Relaxed structures from a DFT study of gaseous SbCl5; name: antimony pentachloride

They can include metastable forms and fragments. An ion may have rearranged or come apart. Learned potentials proposed many of the starting structures.

The neutral form of SbCl5 (5 Cl and 1 Sb atoms, singlet), relaxed in ωB97X-D3(BJ):
6
pbc="F F F"
Sb 0 0 0.001
Cl -1.434 -1.758 0.257
Cl -1.407 1.334 1.285
Cl 1.407 -1.336 -1.282
Cl -0.253 1.427 -1.763
Cl 1.686 0.333 1.503

The cation of SbCl5 (5 Cl and 1 Sb atoms, charge +1, doublet), relaxed in ωB97X-D3(BJ):
6
pbc="F F F"
Sb 0.254 -0.297 -0.296
Cl -1.589 -1.448 0.171
Cl -1.498 1.719 1.692
Cl 1.527 -1.643 -1.535
Cl -0.152 1.493 -1.549
Cl 1.458 0.176 1.518

The anion of SbCl5 (5 Cl and 1 Sb atoms, charge -1, doublet), relaxed in ωB97X-D3(BJ):
6
pbc="F F F"
Sb 0.106 -0.155 0.183
Cl -1.758 -1.746 0.17
Cl -0.941 1.029 2.057
Cl 1.293 -1.567 -1.43
Cl -0.822 1.231 -1.435
Cl 2.123 1.208 0.455
